Relaxed structures: Pm-3n Nb3Te(110) on I-42d AgInTe2(110)

3 cells of Nb3Te(110) on 2 of AgInTe2(110), with [1-11] along [1-10]; the film is strained by +1.0% and −1.4% in the plane and +0.3% along its normal. The learned potential PET-MAD placed the film on the substrate, for up to three pairs of terminations. DFT then relaxed up to 6 Å on each side of the interface, with the rest of the substrate held and the rest of the film rigid, and the same atoms of each slab alone.

The interface (20 Ag, 20 In, 72 Nb and 64 Te atoms), relaxed in r2SCAN+rVV10:
176
Lattice="5.3875 7.4418 0 -10.2796 7.4418 0 0 0 50.4" pbc="T T F"
Te -1.247 6.55 7.208
Te -3.693 13.991 7.208
Te -6.416 10.289 7.709
Te 1.418 10.289 7.709
In -1.621 4.16 8.406
In -4.067 11.602 8.406
Ag -6.917 7.601 8.459
Ag 0.917 7.601 8.459
Ag -2.165 7.15 9.729
Ag -4.611 14.591 9.729
Te 0.016 2.611 10.037
In 2.587 3.719 10.031
Te -4.969 6.512 10.04
Te 2.864 6.512 10.04
Te -2.43 10.053 10.037
In 0.141 11.161 10.031
Te -3.843 2.807 12.302
Ag -1.223 3.721 12.282
Te -1.173 6.496 12.263
In -6.363 7.442 12.282
In 1.471 7.442 12.282
Te -6.289 10.248 12.302
Ag -3.669 11.163 12.282
Te -3.619 13.938 12.263
In 0 0 14.579
Te 0.073 2.807 14.56
Ag -5.14 3.721 14.579
Ag 2.694 3.721 14.579
Te -5.089 6.496 14.599
Te 2.744 6.496 14.599
In -2.446 7.442 14.579
Te -2.373 10.248 14.56
In -1.223 3.721 16.876
Te -8.983 6.527 16.896
Te -1.15 6.528 16.896
Ag -6.363 7.442 16.876
Ag 1.471 7.442 16.876
Te -6.312 10.217 16.857
Te 1.521 10.217 16.857
In -3.669 11.163 16.876
Ag 0 0 19.173
Te 0.05 2.775 19.193
In -5.14 3.721 19.173
In 2.694 3.721 19.173
Te -5.066 6.527 19.153
Te 2.767 6.527 19.153
Ag -2.446 7.442 19.173
Te -2.396 10.217 19.193
Te -3.843 2.807 21.489
Ag -1.223 3.721 21.47
Te -1.173 6.496 21.45
In -6.363 7.442 21.47
In 1.471 7.442 21.47
Te -6.289 10.248 21.489
Ag -3.669 11.163 21.47
Te -3.619 13.938 21.45
Te 0.073 2.807 23.747
Te -2.373 10.248 23.747
In 0 0 23.767
Ag -5.14 3.721 23.767
Ag 2.694 3.721 23.767
Te -5.089 6.496 23.786
Te 2.744 6.496 23.786
In -2.446 7.442 23.767
In -2.572 3.483 24.84
In -4.994 10.997 24.829
Te -3.411 13.409 25.472
Te -1.258 5.961 25.883
Ag 1.387 6.752 26.419
Ag -6.091 6.812 26.551
Te -7.401 9.526 26.694
Te 0.135 9.402 26.859
Te -1.627 1.96 27.476
Ag -9.872 7.226 27.601
In -3.602 4.075 28.238
Ag -1.19 7.36 28.289
Te 3.381 5.911 28.354
Te -4.593 8.716 28.388
In 0.905 2.733 28.452
Te -2.318 12.299 28.517
Nb -7.609 7.766 29.198
Nb 1.774 8.406 29.161
Nb -6.524 10.724 29.232
Nb 0.662 5.436 29.365
Nb -5.089 6.082 29.404
Nb -0.795 10.095 29.383
Nb -0.555 0.629 30.186
Nb -1.358 3.163 30.26
Nb -4.556 13.06 30.282
Nb -2.164 5.581 30.399
Nb -3.723 10.583 30.405
Nb -2.899 8.089 30.49
Nb 0.093 7.76 31.05
Nb 1.792 2.859 31.113
Nb -4.383 3.421 31.111
Nb 2.62 5.892 31.103
Nb -5.994 8.428 31.094
Nb -6.871 5.313 31.204
Te -8.601 7.508 32.015
Te 2.685 8.695 32.038
Te 0.038 4.978 32.121
Te -5.93 11.208 32.098
Te -4.31 6.224 32.153
Te -1.54 9.968 32.161
Nb -0.031 2.197 32.985
Nb -2.61 4.028 33.033
Nb 4.42 6.558 33.001
Nb -4.233 9.036 33.03
Nb -3.287 12.164 33.035
Nb -1.616 7.161 33.051
Nb 1.394 6.851 33.942
Nb -7.271 9.337 33.939
Nb -5.627 4.38 33.97
Nb 2.2 4.372 33.955
Nb -6.467 6.87 33.954
Nb 0.588 9.331 33.971
Nb -1.775 1.579 34.884
Nb -0.841 4.692 34.884
Nb -3.406 6.54 34.884
Nb -9.49 7.173 34.884
Nb -2.472 9.653 34.884
Nb -5.036 11.502 34.884
Te 0.853 2.516 35.816
Te -3.47 3.755 35.818
Te 3.548 6.236 35.818
Te -0.778 7.477 35.816
Te -5.101 8.716 35.818
Te -2.409 12.439 35.816
Nb -5.167 5.932 36.749
Nb 1.852 8.412 36.749
Nb -6.797 10.893 36.749
Nb 0.918 5.301 36.75
Nb -7.731 7.782 36.75
Nb -0.712 10.262 36.75
Nb -0.493 0.656 37.67
Nb -1.308 3.136 37.687
Nb -2.123 5.617 37.67
Nb -2.939 8.098 37.687
Nb -3.754 10.578 37.67
Nb -4.57 13.059 37.687
Nb 1.735 2.822 38.616
Nb -4.353 3.451 38.616
Nb -6.914 5.303 38.616
Nb 2.666 5.932 38.616
Nb 0.104 7.783 38.616
Nb -5.983 8.412 38.616
Te 0.037 4.999 39.52
Te -4.285 6.239 39.518
Te -8.612 7.479 39.52
Te 2.733 8.72 39.518
Te -1.594 9.96 39.52
Te -5.916 11.2 39.518
Nb -0.065 2.2 40.486
Nb -2.55 4.08 40.487
Nb 4.468 6.561 40.487
Nb -1.696 7.162 40.486
Nb -4.181 9.041 40.487
Nb -3.327 12.123 40.486
Nb -5.632 4.376 41.316
Nb 2.202 4.378 41.334
Nb -6.447 6.858 41.334
Nb 1.387 6.857 41.316
Nb -7.262 9.338 41.316
Nb 0.571 9.339 41.334
Nb -1.849 1.546 42.266
Nb -0.763 4.73 42.265
Nb -3.48 6.507 42.266
Nb -9.412 7.21 42.265
Nb -2.394 9.691 42.265
Nb -5.11 11.469 42.266
Te 0.866 2.521 43.247
Te -3.48 3.752 43.247
Te 3.538 6.233 43.247
Te -0.765 7.482 43.247
Te -5.111 8.713 43.247
Te -2.395 12.443 43.247

The strained slab of Pm-3n Nb3Te(110) alone (72 Nb and 24 Te atoms), relaxed in r2SCAN+rVV10:
96
Lattice="5.3875 7.4418 0 -10.2796 7.4418 0 0 0 26.88" pbc="T T F"
Nb 0.707 5.198 6.54
Nb -4.977 5.982 6.54
Nb -7.941 7.677 6.54
Nb 2.042 8.463 6.54
Nb -0.922 10.159 6.54
Nb -6.606 10.943 6.54
Nb -0.504 0.633 7.462
Nb -1.321 3.113 7.46
Nb -2.134 5.595 7.462
Nb -2.952 8.074 7.459
Nb -3.766 10.555 7.462
Nb -4.582 13.035 7.46
Nb 1.771 2.821 8.066
Nb -4.41 3.405 8.066
Nb -6.878 5.301 8.066
Nb 2.608 5.886 8.065
Nb 0.14 7.782 8.066
Nb -6.041 8.366 8.065
Te 0.043 4.974 9.233
Te -4.313 6.212 9.232
Te -8.606 7.455 9.233
Te 2.705 8.692 9.232
Te -1.588 9.935 9.232
Te -5.944 11.173 9.233
Nb -0.008 2.197 10.093
Nb -2.632 4.027 10.094
Nb 4.386 6.508 10.093
Nb -1.638 7.159 10.093
Nb -4.263 8.988 10.094
Nb -3.269 12.12 10.094
Nb -5.645 4.353 11.022
Nb 2.189 4.353 11.048
Nb -6.46 6.834 11.048
Nb 1.374 6.833 11.022
Nb -7.275 9.314 11.022
Nb 0.559 9.314 11.048
Nb -1.787 1.556 11.972
Nb -0.854 4.67 11.973
Nb -3.418 6.518 11.972
Nb -9.502 7.15 11.973
Nb -2.484 9.631 11.973
Nb -5.048 11.479 11.972
Te 0.841 2.494 12.905
Te -3.482 3.733 12.907
Te 3.536 6.213 12.907
Te -0.79 7.455 12.905
Te -5.113 8.694 12.907
Te -2.421 12.416 12.905
Nb 0.906 5.279 13.839
Nb -5.179 5.909 13.837
Nb -7.743 7.759 13.839
Nb 1.84 8.39 13.837
Nb -0.725 10.24 13.839
Nb -6.809 10.87 13.837
Nb -0.505 0.633 14.759
Nb -1.32 3.114 14.776
Nb -2.135 5.594 14.759
Nb -2.951 8.075 14.776
Nb -3.766 10.555 14.759
Nb -4.582 13.036 14.776
Nb 1.723 2.799 15.705
Nb -4.365 3.428 15.704
Nb -6.926 5.28 15.705
Nb 2.654 5.909 15.704
Nb 0.092 7.76 15.705
Nb -5.995 8.389 15.704
Te 0.025 4.976 16.609
Te -4.297 6.216 16.607
Te -8.624 7.457 16.609
Te 2.721 8.697 16.607
Te -1.606 9.937 16.609
Te -5.928 11.178 16.607
Nb -0.078 2.178 17.574
Nb -2.562 4.058 17.576
Nb 4.456 6.538 17.576
Nb -1.708 7.139 17.574
Nb -4.193 9.019 17.576
Nb -3.339 12.1 17.574
Nb -5.644 4.354 18.405
Nb 2.19 4.355 18.422
Nb -6.459 6.836 18.422
Nb 1.374 6.834 18.405
Nb -7.274 9.315 18.405
Nb 0.559 9.316 18.422
Nb -1.861 1.523 19.355
Nb -0.775 4.707 19.353
Nb -3.492 6.485 19.355
Nb -9.424 7.188 19.353
Nb -2.406 9.668 19.353
Nb -5.122 11.446 19.355
Te 0.854 2.498 20.336
Te -3.492 3.729 20.336
Te 3.526 6.21 20.336
Te -0.777 7.459 20.336
Te -5.123 8.691 20.336
Te -2.408 12.421 20.336

The interface (20 Ag, 20 In, 72 Nb and 64 Te atoms), relaxed in r2SCAN+rVV10:
176
Lattice="5.3875 7.4418 0 -10.2796 7.4418 0 0 0 50.4" pbc="T T F"
Te -1.247 6.55 6.556
Te -3.693 13.991 6.556
Te -6.416 10.289 7.057
Te 1.418 10.289 7.057
In -1.621 4.16 7.755
Ag -6.917 7.601 7.807
Ag 0.917 7.601 7.807
In -4.067 11.602 7.755
Ag -2.165 7.15 9.077
Ag -4.611 14.591 9.077
Te 0.016 2.611 9.386
In 2.587 3.719 9.379
Te -4.969 6.512 9.389
Te 2.864 6.512 9.389
Te -2.43 10.053 9.386
In 0.141 11.161 9.379
Ag -1.223 3.721 11.631
Te -1.173 6.496 11.611
In -6.363 7.442 11.631
In 1.471 7.442 11.631
Ag -3.669 11.163 11.631
Te -3.619 13.938 11.611
Te -3.843 2.807 11.65
Te -6.289 10.248 11.65
In 0 0 13.928
Te 0.073 2.807 13.908
Ag -5.14 3.721 13.928
Ag 2.694 3.721 13.928
Te -5.089 6.496 13.947
Te 2.744 6.496 13.947
In -2.446 7.442 13.928
Te -2.373 10.248 13.908
In -1.223 3.721 16.224
Te -8.983 6.527 16.244
Te -1.15 6.528 16.244
Ag -6.363 7.442 16.224
Ag 1.471 7.442 16.224
Te -6.312 10.217 16.205
Te 1.521 10.217 16.205
In -3.669 11.163 16.224
Ag 0 0 18.521
Te 0.05 2.775 18.541
In -5.14 3.721 18.521
In 2.694 3.721 18.521
Te -5.066 6.527 18.502
Te 2.767 6.527 18.502
Ag -2.446 7.442 18.521
Te -2.396 10.217 18.541
Te -3.843 2.807 20.838
Ag -1.223 3.721 20.818
Te -1.173 6.496 20.798
In -6.363 7.442 20.818
In 1.471 7.442 20.818
Te -6.289 10.248 20.838
Ag -3.669 11.163 20.818
Te -3.619 13.938 20.798
In 0 0 23.115
Te 0.073 2.807 23.095
Ag -5.14 3.721 23.115
Ag 2.694 3.721 23.115
Te -5.089 6.496 23.134
Te 2.744 6.496 23.134
In -2.446 7.442 23.115
Te -2.373 10.248 23.095
Ag 1.381 7.833 25.046
In -1.55 3.771 25.184
Ag -6.414 7.746 25.233
Te -3.377 13.697 25.2
Te -1.113 6.597 25.367
Te -6.415 10.425 25.559
Te -4.1 2.971 25.722
In -3.478 10.681 25.77
Ag -2.826 8.271 26.907
Te -4.829 6.259 27.347
Ag -4.968 14.082 27.289
Te 2.509 6.508 27.467
Te -0.108 4.115 27.865
In -7.559 11.153 28.06
In -3.482 4.417 28.869
Te -0.919 8.553 29.039
Te -3.424 12.187 28.991
Te -1.032 1.277 29.079
Te -6.25 8.585 29.108
Nb -6.171 5.632 29.837
Nb 4.109 5.692 29.838
Nb -3.635 7.685 29.789
Nb -0.987 5.653 29.942
Nb -8.811 7.659 29.887
Nb 1.734 7.778 29.87
Nb 0.266 3.102 30.777
Nb -4.807 10.431 30.906
Nb -2.19 10.414 30.935
Nb 0.385 10.432 30.933
Nb -7.413 10.45 30.928
Nb -2.384 2.959 31.033
Nb -3.62 5.81 31.647
Nb 1.59 5.825 31.627
Nb -6.187 7.571 31.744
Nb 4.259 7.583 31.721
Nb -3.455 13.257 31.715
Nb -0.979 7.613 31.755
Te -8.801 8.59 32.642
Te -6.247 4.861 32.682
Te -1.022 4.872 32.69
Te -3.565 8.535 32.665
Te 1.655 8.525 32.694
Te -6.087 12.319 32.674
Nb -1.091 2.046 33.618
Nb -3.643 3.943 33.609
Nb 1.576 3.954 33.603
Nb -6.154 9.484 33.61
Nb -0.931 9.494 33.621
Nb -3.502 11.364 33.602
Nb -7.516 6.73 34.526
Nb -4.904 6.713 34.533
Nb -2.289 6.715 34.544
Nb 0.316 6.713 34.544
Nb 2.937 6.721 34.536
Nb -4.732 14.157 34.532
Nb -1.038 3.931 35.467
Nb -8.761 9.514 35.466
Nb -3.538 9.514 35.466
Nb 1.684 9.514 35.466
Nb -6.095 11.373 35.467
Nb -0.873 11.373 35.467
Te -1.107 1.141 36.401
Te -3.634 4.861 36.399
Te 1.588 4.861 36.399
Te -6.164 8.583 36.401
Te -0.942 8.583 36.401
Te -3.469 12.303 36.399
Nb -6.231 5.793 37.333
Nb -1.009 5.793 37.333
Nb -8.789 7.651 37.331
Nb -3.567 7.651 37.331
Nb 1.655 7.651 37.331
Nb -6.066 13.235 37.333
Nb -2.37 3.002 38.27
Nb 0.241 3.002 38.253
Nb -7.427 10.444 38.27
Nb -4.816 10.444 38.253
Nb -2.205 10.444 38.27
Nb 0.406 10.444 38.253
Nb -3.62 5.791 39.198
Nb 1.602 5.791 39.198
Nb -6.179 7.664 39.214
Nb -0.957 7.664 39.214
Nb 4.266 7.664 39.214
Nb -3.455 13.233 39.198
Te -6.244 4.851 40.087
Te -1.022 4.851 40.087
Te -8.776 8.586 40.07
Te -3.554 8.586 40.07
Te 1.668 8.586 40.07
Te -6.079 12.293 40.087
Nb -3.65 3.882 41.088
Nb 1.572 3.882 41.088
Nb -3.485 11.324 41.088
Nb -1.088 2.111 41.178
Nb -6.145 9.552 41.178
Nb -0.923 9.552 41.178
Nb -7.517 6.728 41.884
Nb -4.9 6.736 41.876
Nb -2.295 6.728 41.884
Nb 0.322 6.736 41.876
Nb 2.927 6.728 41.884
Nb -4.735 14.178 41.876
Nb -1.017 4.127 42.843
Nb -8.741 9.454 42.769
Nb -3.519 9.454 42.769
Nb 1.703 9.454 42.769
Nb -6.074 11.569 42.843
Nb -0.852 11.569 42.843
Te -3.626 4.874 43.861
Te 1.596 4.874 43.861
Te -3.461 12.316 43.861

The strained slab of Pm-3n Nb3Te(110) alone (72 Nb and 24 Te atoms), relaxed in r2SCAN+rVV10:
96
Lattice="5.3875 7.4418 0 -10.2796 7.4418 0 0 0 28" pbc="T T F"
Te -1.097 1.081 6.55
Te -6.154 8.523 6.55
Te -0.931 8.523 6.55
Nb -6.232 5.665 7.616
Nb -1.012 5.665 7.616
Nb -8.77 7.835 7.569
Nb -3.548 7.835 7.569
Nb 1.675 7.835 7.569
Nb -6.068 13.107 7.616
Nb 0.232 2.949 8.517
Nb -2.36 2.956 8.523
Nb -7.417 10.398 8.523
Nb -4.826 10.391 8.517
Nb -2.195 10.398 8.523
Nb 0.397 10.391 8.517
Nb -3.608 5.781 9.189
Nb 1.614 5.781 9.189
Nb -3.443 13.223 9.189
Nb -6.178 7.554 9.318
Nb -0.956 7.554 9.318
Nb 4.267 7.554 9.318
Te -6.243 4.826 10.295
Te -1.021 4.826 10.295
Te -8.77 8.516 10.305
Te -3.548 8.516 10.305
Te 1.675 8.516 10.305
Te -6.078 12.268 10.295
Nb -1.089 2.014 11.207
Nb -3.645 3.899 11.178
Nb 1.577 3.899 11.178
Nb -6.146 9.456 11.207
Nb -0.924 9.456 11.207
Nb -3.48 11.341 11.178
Nb -7.502 6.682 12.138
Nb -4.897 6.678 12.124
Nb -2.279 6.682 12.138
Nb 0.325 6.678 12.124
Nb 2.943 6.682 12.138
Nb -4.732 14.12 12.124
Nb -1.032 3.895 13.066
Nb -8.755 9.477 13.066
Nb -3.533 9.477 13.066
Nb 1.689 9.477 13.066
Nb -6.089 11.337 13.066
Nb -0.867 11.337 13.066
Te -1.101 1.105 14
Te -3.629 4.825 13.998
Te 1.594 4.825 13.998
Te -6.159 8.547 14
Te -0.936 8.547 14
Te -3.463 12.267 13.998
Nb -6.226 5.756 14.932
Nb -1.003 5.756 14.932
Nb -8.784 7.615 14.931
Nb -3.561 7.615 14.931
Nb 1.661 7.615 14.931
Nb -6.06 13.198 14.932
Nb -2.365 2.965 15.869
Nb 0.246 2.966 15.853
Nb -7.422 10.407 15.869
Nb -4.811 10.407 15.853
Nb -2.199 10.407 15.869
Nb 0.412 10.407 15.853
Nb -3.615 5.755 16.797
Nb 1.608 5.755 16.797
Nb -6.173 7.627 16.814
Nb -0.951 7.627 16.814
Nb 4.271 7.627 16.814
Nb -3.45 13.197 16.797
Te -6.239 4.815 17.686
Te -1.016 4.815 17.686
Te -8.771 8.55 17.67
Te -3.548 8.55 17.67
Te 1.674 8.55 17.67
Te -6.074 12.257 17.686
Nb -3.644 3.846 18.688
Nb 1.578 3.846 18.688
Nb -3.479 11.287 18.688
Nb -1.083 2.074 18.777
Nb -6.14 9.516 18.777
Nb -0.917 9.516 18.777
Nb -7.512 6.692 19.484
Nb -4.894 6.7 19.476
Nb -2.289 6.692 19.484
Nb 0.328 6.7 19.476
Nb 2.933 6.692 19.484
Nb -4.729 14.141 19.476
Nb -1.011 4.091 20.443
Nb -8.736 9.418 20.368
Nb -3.514 9.418 20.368
Nb 1.709 9.418 20.368
Nb -6.068 11.533 20.443
Nb -0.846 11.533 20.443
Te -3.621 4.838 21.46
Te 1.602 4.838 21.46
Te -3.456 12.28 21.46
